Relaxed point defects in SrBi2Ta2O9 (Cmc21)

Each is one defect in a periodic cell, named by the atoms that it adds and removes. Nearby atoms may have rearranged, and its site needn't be the most stable one. Unless it was free, the lattice is the bulk crystal's, which may come from another functional.

Sr in place of one Ta atom (Bi16O72Sr9Ta15, charge -2, atomic moments summing to 0.9 μB), loosely relaxed in r2SCAN:
112
Lattice="0 0 -11.1166 0 11.1051 -5.5583 12.5642 -2.7763 0" pbc="T T T"
O 10.336 8.467 -15.585
O 1.701 8.446 -15.363
O 6.297 8.409 -15.094
O 12.504 3.915 -14.113
O 3.937 7.344 -14.07
Ta 10.443 4.177 -13.988
O 8.6 4.623 -14.044
Ta 2.087 6.942 -14.006
Sr 0.037 9.707 -13.932
Bi 5.059 3.998 -13.505
Bi 7.54 6.757 -13.534
Bi 4.998 9.481 -13.49
O 2.104 5.354 -12.898
O 2.205 10.524 -12.895
O 10.361 2.647 -12.811
O 10.272 8.186 -12.768
O 1.723 2.626 -12.586
O 10.858 5.473 -12.583
O 1.647 8.074 -12.505
O 6.339 2.67 -12.353
O 6.286 5.452 -12.318
O 6.295 8.218 -12.308
O 8.627 0.944 -11.374
O 12.5 1.687 -11.406
O 3.974 3.788 -11.334
Ta 2.123 4.166 -11.253
O 8.605 6.481 -11.267
O 12.515 7.21 -11.32
Ta 10.485 1.378 -11.213
Sr 12.526 4.151 -11.157
Ta 10.476 6.933 -11.213
O 3.978 9.24 -11.229
Ta 2.126 9.685 -11.245
Sr 0.06 1.401 -11.083
Bi 5.113 1.508 -10.827
Bi 7.613 -1.233 -10.715
Bi 7.611 4.443 -10.728
Bi 5.013 7.13 -10.711
O 2.208 0.172 -10.342
O 2.132 5.741 -10.09
O 10.375 2.897 -10.021
O 10.417 8.442 -10
O 1.575 3.038 -9.884
O 10.847 0.1 -9.805
O 10.857 5.625 -9.81
O 1.609 8.396 -9.793
O 6.299 0.058 -9.62
O 6.366 2.867 -9.576
O 6.301 5.67 -9.516
O 6.308 8.425 -9.534
O 8.575 -0.962 -8.589
O 8.612 4.59 -8.567
O 12.385 -1.723 -8.508
O 4.7 1.842 -8.516
O 12.502 3.852 -8.548
Ta 2.076 6.953 -8.479
O 3.932 7.322 -8.545
Ta 10.475 -1.395 -8.405
Sr 2.4 1.429 -8.388
Sr 12.549 1.356 -8.356
Ta 10.462 4.167 -8.428
Sr 12.545 6.947 -8.404
Bi 7.516 1.175 -7.967
Bi 5.026 9.549 -7.964
Bi 5.12 4.064 -7.905
Bi 7.587 6.824 -7.946
O 10.438 8.182 -7.253
O 10.354 2.637 -7.235
O 2.081 5.45 -7.242
O 1.614 8.209 -7.075
O 10.808 -0.081 -7.004
O 10.846 5.45 -7.029
O 1.456 2.854 -6.861
O 6.249 -0.105 -6.755
O 6.292 8.229 -6.776
O 6.426 2.801 -6.685
O 6.326 5.524 -6.724
O 8.572 0.971 -5.754
O 3.953 3.809 -5.81
O 8.617 6.588 -5.787
O 12.54 7.199 -5.761
O 3.957 9.253 -5.839
Ta 2.093 4.158 -5.671
Ta 2.108 9.697 -5.714
Sr 12.543 -1.368 -5.606
Ta 10.43 1.409 -5.639
O 12.441 1.738 -5.628
Sr -0.001 6.967 -5.604
Ta 10.471 6.959 -5.648
Bi 7.551 -1.204 -5.186
Bi 5.101 1.591 -5.168
Bi 7.576 4.354 -5.176
Bi 5.038 7.124 -5.201
O 2.122 0.18 -4.574
O 2.065 5.742 -4.478
O 10.272 2.938 -4.446
O 10.84 5.651 -4.255
O 10.812 0.088 -4.238
O 1.723 2.913 -4.2
O 6.289 0.103 -4.002
O 6.34 2.892 -3.968
O 6.273 5.652 -3.97
O 12.562 -1.64 -3.016
O 8.611 -1.032 -2.967
O 3.969 1.739 -3.02
Ta 10.47 -1.377 -2.868
Ta 2.112 1.379 -2.913
Sr 0.005 4.165 -2.853
Bi 7.596 1.196 -2.387
O 2.134 -0.24 -1.855
O 10.88 -0.116 -1.465
O 6.289 -0.105 -1.237

Sr in place of one Bi atom (Bi15O72Sr9Ta16, charge -1), loosely relaxed in r2SCAN:
112
Lattice="0 0 -11.1166 0 11.1051 -5.5583 12.5642 -2.7763 0" pbc="T T T"
O 10.459 8.399 -15.523
O 1.702 8.403 -15.385
O 6.288 8.374 -15.138
O 12.55 3.931 -14.088
O 8.611 4.55 -14.12
O 3.947 7.28 -14.119
Ta 10.457 4.177 -14.014
Sr 12.551 6.947 -13.973
Ta 2.102 6.955 -14.012
Bi 5.023 3.992 -13.552
Bi 5.059 9.564 -13.586
Bi 7.542 6.757 -13.531
O 2.063 5.473 -12.754
O 10.435 2.695 -12.74
O 10.479 8.243 -12.744
O 1.671 2.718 -12.607
O 10.861 5.493 -12.617
O 1.706 8.267 -12.611
O 6.33 2.754 -12.385
O 6.308 8.257 -12.362
O 6.247 5.487 -12.337
O 3.923 3.819 -11.394
O 8.612 6.594 -11.358
O 8.591 1.022 -11.3
O 12.54 1.631 -11.292
O 3.946 9.342 -11.299
O 0.001 9.95 -11.294
Sr 12.554 -1.39 -11.201
Ta 10.443 1.379 -11.225
Ta 2.091 4.161 -11.238
Sr 12.56 4.159 -11.203
Ta 10.451 6.925 -11.229
Ta 2.107 9.703 -11.227
Sr 4.754 1.415 -10.884
Bi 7.507 -1.219 -10.75
Bi 7.453 4.235 -10.772
Bi 5.045 7.12 -10.789
O 2.208 0.126 -9.993
O 10.435 2.856 -9.952
O 2.099 5.64 -9.97
O 10.463 8.4 -9.96
O 10.852 0.051 -9.839
O 1.725 2.837 -9.836
O 10.855 5.6 -9.839
O 1.691 8.384 -9.832
O 6.247 5.635 -9.58
O 6.312 8.415 -9.578
O 6.231 -0.024 -9.496
O 6.339 2.867 -9.475
O 8.616 -1.061 -8.553
O 0.006 1.137 -8.55
O 3.948 7.303 -8.561
Ta 10.455 -1.379 -8.452
O 8.622 4.564 -8.496
O -0.001 6.696 -8.52
Ta 2.103 6.953 -8.453
Ta 2.103 1.406 -8.429
Sr 12.555 1.398 -8.426
O 3.929 1.786 -8.425
Ta 10.455 4.181 -8.444
Sr 12.561 6.952 -8.429
Bi 7.438 1.241 -8.093
Bi 5.031 3.95 -8.043
Bi 7.533 6.732 -8.004
Bi 5.047 9.523 -8.014
O 2.091 -0.101 -7.194
O 10.448 2.692 -7.18
O 2.103 5.465 -7.191
O 10.456 8.243 -7.188
O 10.86 -0.061 -7.06
O 10.894 5.501 -7.056
O 1.71 8.274 -7.052
O 1.655 2.722 -7.046
O 6.226 -0.06 -6.77
O 6.277 2.669 -6.772
O 6.268 5.437 -6.794
O 6.287 8.208 -6.796
O 3.931 3.775 -5.757
O 8.621 6.551 -5.787
O 3.958 9.363 -5.77
O 8.609 0.999 -5.725
Ta 10.443 1.372 -5.674
O 12.554 1.634 -5.731
Ta 2.095 4.153 -5.675
Ta 10.46 6.928 -5.676
Ta 2.106 9.709 -5.67
O 0.02 9.978 -5.73
Sr 12.551 -1.405 -5.641
Sr 0 6.926 -5.645
Bi 7.541 -1.173 -5.217
Bi 5.026 1.552 -5.244
Bi 7.527 4.313 -5.222
Bi 5.034 7.076 -5.224
O 2.114 0.089 -4.405
O 10.445 2.849 -4.397
O 2.093 5.643 -4.413
O 10.873 0.043 -4.282
O 1.696 2.831 -4.272
O 10.865 5.604 -4.287
O 6.246 0.088 -4.006
O 6.291 2.844 -4.029
O 6.272 5.626 -4.025
O 8.611 -1.034 -3.024
O -0.001 1.14 -2.954
Ta 10.451 -1.373 -2.896
Ta 2.094 1.408 -2.894
Sr 12.55 1.403 -2.874
O 3.945 1.777 -2.903
Bi 7.498 1.245 -2.41
O 2.126 -0.078 -1.626
O 10.839 -0.056 -1.498
O 6.259 -0.12 -1.253

Ta in place of one O atom (Bi16O71Sr8Ta17, charge +1), loosely relaxed in r2SCAN:
112
Lattice="0 0 -11.1166 0 11.1051 -5.5583 12.5642 -2.7763 0" pbc="T T T"
O 10.402 8.411 -15.508
O 1.766 8.39 -15.372
O 6.265 8.337 -15.127
O 8.631 4.537 -14.136
O 0 6.699 -14.077
Ta 10.475 4.201 -13.996
Ta 2.047 6.932 -14.002
O 3.95 7.096 -13.978
Sr 0.065 9.77 -13.992
Bi 5.035 4.101 -13.553
Bi 4.79 9.147 -13.557
Bi 7.567 6.744 -13.491
O 10.5 2.717 -12.709
O 2.025 5.442 -12.739
O 10.428 8.256 -12.73
O 1.686 2.695 -12.562
O 10.891 5.513 -12.617
O 1.719 8.289 -12.636
O 6.293 2.749 -12.373
O 6.293 5.438 -12.295
O 6.262 8.173 -12.333
O 3.932 3.805 -11.39
O 0.061 9.993 -11.367
O 8.636 6.575 -11.325
O 3.926 9.218 -11.313
O 8.572 1.101 -11.213
Ta 10.422 1.382 -11.219
Ta 2.073 4.196 -11.216
O 0.029 4.355 -11.224
Sr 0.007 6.935 -11.195
Ta 10.459 6.926 -11.231
Ta 2.106 9.73 -11.229
Sr 0.019 1.404 -11.139
Bi 4.538 1.565 -10.939
Bi 7.384 -1.224 -10.776
Bi 7.366 4.158 -10.715
Bi 5.019 7.051 -10.693
O 2.197 0.102 -9.96
O 2.157 5.654 -9.956
O 10.487 2.871 -9.944
O 10.538 8.386 -9.95
O 10.856 0.066 -9.844
O 1.865 2.813 -9.782
O 10.915 5.615 -9.841
O 1.696 8.412 -9.83
O 5.915 0.022 -9.714
O 5.979 2.789 -9.609
O 6.308 8.413 -9.561
O 6.278 5.622 -9.528
O 12.526 -1.607 -8.514
O 8.647 -0.862 -8.514
O 8.647 4.523 -8.451
O 0.043 6.692 -8.534
O 3.953 7.346 -8.52
Ta 10.562 -1.406 -8.448
Ta 2.496 1.468 -8.448
Sr 0.057 4.137 -8.437
Ta 10.506 4.211 -8.45
Ta 2.088 6.994 -8.428
Sr 0.007 9.757 -8.422
Ta 5.536 1.22 -8.17
Bi 8.366 1.27 -8.174
Bi 7.553 6.679 -7.997
Bi 4.998 9.519 -7.965
Bi 4.606 4.01 -7.894
O 2.302 -0.04 -7.215
O 2.141 5.463 -7.191
O 10.421 8.264 -7.168
O 10.897 -0.027 -7.064
O 10.565 2.763 -7.136
O 10.928 5.545 -7.072
O 1.819 2.724 -7.041
O 1.679 8.282 -7.04
O 5.861 -0.08 -6.867
O 6.09 2.692 -6.886
O 6.305 8.236 -6.768
O 6.287 5.529 -6.668
O 8.654 1.069 -5.98
O 0.007 4.398 -5.76
O 3.948 9.341 -5.846
Sr 0.047 1.386 -5.701
O 3.945 3.899 -5.652
O 8.657 6.475 -5.727
Ta 10.477 6.931 -5.662
O 0.015 9.994 -5.689
Ta 10.532 1.385 -5.649
Ta 2.058 4.166 -5.642
Sr 0 6.951 -5.649
Ta 2.117 9.727 -5.647
Bi 5.101 6.984 -5.307
Bi 7.429 -1.206 -5.189
Bi 7.555 4.345 -5.217
Bi 4.852 1.64 -5.001
O 2.143 0.112 -4.411
O 10.467 2.829 -4.363
O 2.047 5.656 -4.408
O 10.872 0.056 -4.29
O 1.674 2.849 -4.256
O 10.907 5.602 -4.273
O 6.226 0.158 -4.041
O 6.287 2.877 -3.978
O 6.297 5.61 -3.965
O 8.607 -1.069 -3.186
O 12.554 -1.6 -2.948
Ta 10.438 -1.389 -2.902
Ta 2.036 1.411 -2.862
O 3.904 1.816 -2.944
Sr 12.53 1.39 -2.822
Bi 7.468 1.301 -2.42
O 2.091 -0.088 -1.636
O 10.788 -0.04 -1.506
O 6.334 -0.153 -1.323

Ta in place of one O atom (Bi16O71Sr8Ta17, charge +3), loosely relaxed in r2SCAN:
112
Lattice="0 0 -11.1166 0 11.1051 -5.5583 12.5642 -2.7763 0" pbc="T T T"
O 10.411 8.419 -15.5
O 1.768 8.375 -15.368
O 6.31 8.394 -15.078
O 8.635 4.524 -14.151
O -0.001 6.716 -14.072
Ta 10.492 4.187 -13.972
Ta 2.073 6.938 -13.983
O 3.972 7.129 -14.001
Sr 0.054 9.751 -13.967
Bi 5.051 4.222 -13.68
Bi 7.579 6.809 -13.509
Bi 4.852 9.252 -13.508
O 10.52 2.669 -12.732
O 2.009 5.474 -12.7
O 10.388 8.207 -12.731
O 1.681 2.68 -12.564
O 10.881 5.479 -12.585
O 1.735 8.294 -12.614
O 6.263 2.742 -12.51
O 6.291 5.477 -12.337
O 6.288 8.207 -12.289
O 3.95 3.823 -11.576
Bi 4.718 1.598 -11.523
O 8.562 1.071 -11.282
O 8.634 6.427 -11.252
O 3.943 9.272 -11.263
O 0.022 9.958 -11.326
Ta 10.397 1.357 -11.207
Ta 2.109 4.172 -11.213
O 0.061 4.305 -11.183
Sr 0.012 6.888 -11.187
Ta 10.469 6.903 -11.206
Ta 2.096 9.688 -11.185
Sr 0.035 1.396 -11.114
Bi 7.359 -1.128 -10.797
Bi 7.455 4.344 -10.724
Bi 5.005 7.074 -10.704
O 10.459 2.856 -9.968
O 10.468 8.388 -9.957
O 2.161 0.064 -9.91
O 2.189 5.611 -9.919
O 5.821 0.031 -9.818
O 10.822 0.062 -9.808
O 2.001 2.779 -9.776
O 10.924 5.587 -9.809
O 1.671 8.359 -9.816
O 5.829 2.707 -9.739
O 6.24 5.615 -9.505
O 6.322 8.375 -9.516
O 8.618 4.523 -8.564
O 12.536 -1.592 -8.482
Ta 10.477 4.182 -8.452
O 0.012 6.63 -8.46
O 3.945 7.363 -8.503
Ta 10.536 -1.405 -8.422
O 8.647 -0.826 -8.43
Ta 5.385 1.33 -8.438
Ta 2.398 1.418 -8.394
Sr 0.057 4.096 -8.445
Ta 2.076 6.962 -8.403
Sr 0 9.719 -8.383
Bi 7.543 6.745 -7.968
Bi 4.952 9.488 -7.999
Bi 8.296 1.269 -7.877
Bi 4.639 4.167 -7.787
O 10.33 2.59 -7.245
O 2.183 5.447 -7.158
O 10.418 8.209 -7.182
O 2.233 -0.038 -7.142
O 6.005 0.078 -7.089
O 10.876 -0.068 -7.014
O 1.787 2.717 -6.996
O 6.117 2.687 -6.997
O 10.854 5.452 -7.022
O 1.686 8.27 -7.035
O 6.324 8.32 -6.75
O 6.266 5.559 -6.668
O 3.95 9.332 -5.864
O 8.641 0.979 -5.791
O 12.555 1.665 -5.785
Sr 0.042 1.345 -5.671
O 8.631 6.521 -5.709
O 0.003 9.96 -5.708
Ta 10.585 1.366 -5.598
O 3.957 3.894 -5.635
Ta 2.056 4.15 -5.619
Ta 10.476 6.926 -5.632
Sr 0.021 6.981 -5.604
Ta 2.116 9.727 -5.625
Bi 7.637 4.409 -5.2
Bi 5.102 7.089 -5.247
Bi 7.538 -1.269 -5.11
Bi 4.951 1.638 -5.135
O 2.108 0.069 -4.369
O 10.479 2.864 -4.408
O 2.047 5.622 -4.363
O 10.903 0.057 -4.245
O 1.668 2.831 -4.241
O 10.886 5.617 -4.244
O 6.274 0.143 -4.11
O 6.322 2.895 -4.058
O 6.349 5.672 -3.967
O 8.616 -1.037 -3.124
O 12.541 -1.642 -2.939
Ta 10.476 -1.412 -2.859
Ta 2.05 1.395 -2.863
O 3.937 1.765 -2.898
Sr 12.563 1.394 -2.766
Bi 7.525 1.306 -2.567
O 2.104 -0.077 -1.599
O 10.814 -0.086 -1.468
O 6.24 0.004 -1.364

Ta in place of one O atom (Bi16O71Sr8Ta17, charge +5), loosely relaxed in r2SCAN:
112
Lattice="0 0 -11.1166 0 11.1051 -5.5583 12.5642 -2.7763 0" pbc="T T T"
O 1.772 8.37 -15.364
O 10.471 8.359 -15.444
O 6.273 8.381 -15.094
O 8.602 4.503 -14.179
O 12.529 3.948 -14.066
Ta 10.457 4.153 -13.975
Sr 12.532 6.832 -13.983
Ta 2.046 6.917 -13.987
O 3.96 7.141 -14.012
Bi 5.044 4.236 -13.627
Bi 7.532 6.861 -13.581
Bi 4.768 9.238 -13.53
O 10.459 2.689 -12.672
O 1.993 5.45 -12.718
O 10.407 8.241 -12.698
O 1.683 2.68 -12.568
O 10.827 5.486 -12.607
O 1.711 8.257 -12.615
O 6.262 2.749 -12.444
O 6.317 5.515 -12.349
O 6.268 8.238 -12.335
O 3.941 3.831 -11.554
Bi 4.735 1.676 -11.383
Sr 12.514 -1.409 -11.272
O 3.929 9.196 -11.308
O 0.028 9.954 -11.331
Ta 10.441 1.343 -11.21
Ta 2.082 4.159 -11.216
O 0.036 4.295 -11.203
O 8.625 6.421 -11.19
Sr 0.014 6.884 -11.201
Ta 10.473 6.902 -11.204
Ta 2.083 9.689 -11.198
O 8.603 1.023 -11.039
Bi 7.362 -1.152 -10.825
Bi 7.56 4.464 -10.759
Bi 4.977 7.133 -10.717
O 2.275 0.074 -9.923
O 10.532 2.806 -9.898
O 2.17 5.607 -9.936
O 10.484 8.35 -9.913
O 10.901 -0.025 -9.811
O 1.957 2.771 -9.781
O 10.952 5.581 -9.841
O 1.716 8.365 -9.813
O 5.957 0.061 -9.692
O 5.616 2.732 -9.568
O 6.294 8.429 -9.569
O 6.246 5.602 -9.475
O 8.655 4.493 -8.571
O 8.59 -0.908 -8.492
O 0.071 1.077 -8.478
Ta 10.527 4.213 -8.452
O 0.055 6.692 -8.496
O 3.992 7.271 -8.494
Ta 10.409 -1.413 -8.437
Ta 1.911 1.311 -8.434
Sr 0.043 4.191 -8.439
Ta 2.09 6.961 -8.42
Sr 0.02 9.741 -8.4
Ta 5.74 1.288 -8.228
Bi 8.593 1.318 -8.224
Bi 4.964 9.511 -7.997
Bi 4.866 4.453 -7.948
Bi 7.6 6.837 -7.947
O 2.258 -0.113 -7.182
O 2.14 5.439 -7.178
O 10.926 -0.09 -7.096
O 10.537 2.735 -7.143
O 10.903 5.532 -7.065
O 10.44 8.274 -7.128
O 1.906 2.665 -7.046
O 5.934 2.752 -6.969
O 1.722 8.262 -7.027
O 5.912 -0.018 -6.838
O 6.27 5.575 -6.751
O 6.331 8.305 -6.772
O 8.692 1.041 -6.031
O 0.011 4.329 -5.763
O 8.624 6.533 -5.777
O 3.977 9.311 -5.821
Ta 10.488 6.908 -5.651
O 0.027 9.952 -5.662
Sr 0.004 1.371 -5.577
Ta 10.568 1.362 -5.627
O 4.006 4.001 -5.607
Ta 2.143 4.163 -5.638
Sr 0.011 6.922 -5.638
Ta 2.135 9.691 -5.646
Bi 7.386 -1.169 -5.256
Bi 5.046 7.101 -5.254
Bi 7.628 4.385 -5.155
Bi 4.833 1.684 -4.985
O 2.14 0.063 -4.38
O 2.003 5.619 -4.377
O 10.832 0.004 -4.286
O 1.76 2.803 -4.273
O 10.464 2.774 -4.34
O 10.832 5.549 -4.292
O 6.216 0.184 -4.041
O 6.322 2.894 -4.005
O 6.337 5.691 -4
O 8.55 -1.064 -3.098
Ta 10.378 -1.399 -2.89
O -0.001 1.171 -2.937
Ta 2.039 1.39 -2.853
Sr 12.556 1.37 -2.839
O 3.951 1.774 -2.842
Bi 7.475 1.298 -2.544
O 2.1 -0.097 -1.598
O 10.768 -0.049 -1.505
O 6.221 -0.007 -1.306

Ta in place of one O atom (Bi16O71Sr8Ta17, charge +7), loosely relaxed in r2SCAN:
112
Lattice="0 0 -11.1166 0 11.1051 -5.5583 12.5642 -2.7763 0" pbc="T T T"
O 10.467 8.407 -15.476
O 1.775 8.335 -15.427
O 6.281 8.422 -15.059
O 8.615 4.562 -14.145
Sr 12.551 6.904 -14.051
Ta 10.471 4.187 -13.984
O 0.018 6.751 -14.036
Ta 2.052 6.935 -14.028
O 4 7.1 -13.992
Bi 5.123 4.25 -13.571
Bi 7.614 6.88 -13.581
Bi 4.78 9.068 -13.451
O 10.419 2.669 -12.77
O 2.021 5.541 -12.684
O 10.418 8.246 -12.735
O 1.849 8.455 -12.728
O 1.691 2.708 -12.629
O 10.877 5.492 -12.607
O 6.412 5.509 -12.357
O 6.243 2.71 -12.309
O 6.333 8.196 -12.273
Bi 4.591 1.549 -11.563
O 3.908 3.786 -11.482
O 12.544 1.623 -11.356
O 0.126 10.009 -11.401
O 8.616 0.981 -11.342
Ta 2.064 4.19 -11.26
Sr 12.526 -1.434 -11.241
Ta 10.49 1.359 -11.244
O 8.681 6.473 -11.24
Sr 0.02 6.908 -11.234
Ta 10.538 6.949 -11.237
O 3.985 9.18 -11.234
Ta 2.14 9.609 -11.111
Bi 7.738 4.513 -10.814
Bi 7.361 -1.089 -10.723
Bi 5.061 7.007 -10.685
O 10.473 2.828 -9.976
O 10.518 8.386 -9.952
O 2.081 0.036 -9.898
O 1.573 2.832 -9.895
O 2.108 5.596 -9.926
O 10.971 5.596 -9.862
O 10.914 0.021 -9.832
O 1.708 8.37 -9.814
O 5.974 0.38 -9.623
O 6.307 5.49 -9.527
O 6.349 8.329 -9.524
O 3.91 2.228 -9.081
Ta 2.057 1.508 -8.557
O 8.662 4.555 -8.63
O 8.645 -0.795 -8.467
Ta 10.516 4.213 -8.479
O 0.025 6.695 -8.463
O 4.002 7.174 -8.51
Ta 10.47 -1.358 -8.438
O 0.119 1.081 -8.367
Sr 12.558 1.42 -8.431
Ta 2.108 6.904 -8.39
Sr 12.54 6.922 -8.351
Ta 5.11 1.031 -8.073
Bi 5.055 9.457 -8.003
Bi 8.347 1.399 -7.909
Bi 4.845 4.44 -7.939
Bi 7.649 6.793 -7.913
O 6.085 2.615 -7.557
O 3.308 0.397 -7.417
O 10.319 2.585 -7.294
O 2.134 5.457 -7.152
O 10.429 8.221 -7.18
O 10.895 -0.059 -7.06
O 1.767 2.733 -7.062
O 1.765 8.282 -7.069
O 10.832 5.456 -7.04
O 6.119 0.016 -6.792
O 6.274 5.53 -6.737
O 6.392 8.288 -6.723
O 8.641 1.042 -5.849
O 12.556 1.629 -5.755
O 4.027 3.922 -5.813
O 3.998 9.384 -5.765
Ta 2.168 4.132 -5.651
O 8.615 6.512 -5.74
O 12.548 7.127 -5.729
Ta 2.154 9.689 -5.661
Sr 0.001 1.401 -5.648
Ta 10.591 1.374 -5.599
Ta 10.484 6.923 -5.638
Sr 0.027 6.969 -5.641
Bi 5.101 7.111 -5.252
Bi 7.431 -1.215 -5.216
Bi 7.659 4.405 -5.094
Bi 4.886 1.541 -4.766
O 2.241 0.123 -4.488
O 10.495 2.876 -4.417
O 2.084 5.599 -4.364
O 10.845 0.034 -4.268
O 1.797 2.81 -4.284
O 10.852 5.586 -4.275
O 6.314 2.918 -3.959
O 6.354 5.715 -3.98
O 6.205 0.045 -3.928
O 8.559 -1.034 -3.016
O 0.032 1.118 -2.991
Ta 10.374 -1.399 -2.876
Ta 1.967 1.371 -2.88
Sr 0.001 4.178 -2.852
O 3.981 1.669 -2.749
Bi 7.593 1.255 -2.333
O 2.095 -0.084 -1.605
O 10.859 -0.092 -1.525
O 6.187 -0.039 -1.242

Ta in place of one O atom (Bi16O71Sr8Ta17, charge +2, atomic moments summing to 0.7 μB), loosely relaxed in r2SCAN:
112
Lattice="0 0 -11.1166 0 11.1051 -5.5583 12.5642 -2.7763 0" pbc="T T T"
O 10.502 8.38 -15.468
O 1.731 8.392 -15.377
O 6.248 8.356 -15.111
O 8.607 4.523 -14.155
O 12.547 3.926 -14.053
Ta 10.453 4.18 -13.994
Ta 2.042 6.931 -14.009
O 3.945 7.151 -14.044
Sr 0.011 9.706 -13.993
Bi 4.778 9.206 -13.553
Bi 5.015 4.077 -13.502
Bi 7.531 6.772 -13.5
O 2.066 5.422 -12.785
O 10.436 2.717 -12.692
O 10.532 8.285 -12.719
O 1.707 2.683 -12.568
O 10.849 5.517 -12.625
O 1.729 8.268 -12.628
O 6.293 2.751 -12.344
O 6.282 5.46 -12.283
O 6.248 8.2 -12.342
O 3.931 3.809 -11.353
O 0.081 9.966 -11.359
O 0.017 4.376 -11.294
O 8.62 6.65 -11.324
O 3.936 9.203 -11.307
Sr 12.557 -1.404 -11.225
Ta 10.439 1.374 -11.223
Ta 2.057 4.199 -11.229
Sr 12.562 4.171 -11.2
Ta 10.447 6.93 -11.233
Ta 2.106 9.71 -11.213
O 8.591 1.068 -11.113
Bi 7.356 -1.207 -10.792
Bi 4.448 1.572 -10.819
Bi 7.36 4.161 -10.723
Bi 5.006 7.069 -10.705
O 2.158 0.094 -10.016
O 2.122 5.678 -9.994
O 10.94 0.018 -9.855
O 10.544 2.85 -9.931
O 10.892 5.61 -9.855
O 10.561 8.375 -9.933
O 1.807 2.851 -9.809
O 1.722 8.418 -9.811
O 5.902 0.029 -9.684
O 6.003 2.816 -9.575
O 6.309 8.402 -9.559
O 6.232 5.586 -9.482
Ta 10.543 -1.385 -8.456
O 8.688 -0.924 -8.496
O 0.137 1.138 -8.517
Ta 2.141 1.391 -8.451
Ta 10.496 4.211 -8.454
O 8.636 4.472 -8.473
O 0.047 6.725 -8.533
O 3.969 7.286 -8.515
Sr 0.044 4.199 -8.442
Ta 2.089 6.971 -8.437
Sr 12.562 6.968 -8.429
Bi 8.476 1.281 -8.237
Ta 5.672 1.286 -8.139
Bi 7.558 6.727 -7.981
Bi 4.994 9.507 -7.96
Bi 4.79 4.247 -7.883
O 2.323 -0.091 -7.24
O 2.135 5.431 -7.224
O 10.978 -0.043 -7.089
O 10.605 2.796 -7.104
O 10.896 5.562 -7.091
O 10.418 8.293 -7.142
O 1.826 2.701 -7.032
O 1.694 8.253 -7.04
O 6.107 2.737 -6.861
O 5.86 -0.043 -6.84
O 6.31 8.225 -6.76
O 6.255 5.509 -6.716
O 8.698 1.036 -6.017
O 8.63 6.511 -5.76
O 3.95 9.302 -5.819
Ta 10.554 1.381 -5.652
O 3.972 3.948 -5.671
Sr 12.548 4.167 -5.661
O 0.02 4.39 -5.746
Ta 10.471 6.92 -5.669
Ta 2.106 9.689 -5.676
O 0.007 9.957 -5.732
Sr 0.025 1.372 -5.638
Ta 2.087 4.169 -5.645
Bi 7.412 -1.194 -5.203
Bi 7.554 4.337 -5.167
Bi 5.049 7.027 -5.244
Bi 4.837 1.648 -4.984
O 2.162 0.126 -4.44
O 2.037 5.675 -4.434
O 10.873 0.036 -4.298
O 1.713 2.849 -4.261
O 10.46 2.798 -4.344
O 10.871 5.573 -4.294
O 6.205 0.158 -4.029
O 6.294 2.866 -3.956
O 6.28 5.623 -3.973
O 8.591 -1.088 -3.189
Ta 10.416 -1.387 -2.908
O 0.005 1.178 -2.938
Ta 2.049 1.399 -2.864
O 3.923 1.809 -2.933
Sr 12.54 1.383 -2.842
Bi 7.434 1.306 -2.419
O 2.108 -0.124 -1.668
O 10.772 -0.028 -1.521
O 6.308 -0.159 -1.32
